Relaxed crystal structures

ScTiRu2 (Fm-3m), relaxed in r2SCAN:
{"group": "Fm-3m", "cell": {"a": 6.248}, "sites": [["Sc", "4a", 0, 0, 0], ["Ti", "4b", 0.5, 0.5, 0.5], ["Ru", "8c", 0.25, 0.25, 0.25]]}

Sc3TiPd4 (P4/mmm), relaxed in r2SCAN:
{"group": "P4/mmm", "cell": {"a": 3.267, "c": 13.03}, "sites": [["Sc", "1a", 0, 0, 0], ["Sc", "2g", 0, 0, 0.2549], ["Ti", "1b", 0, 0, 0.5], ["Pd", "2h", 0.5, 0.5, 0.1293], ["Pd", "2h", 0.5, 0.5, 0.3891]]}
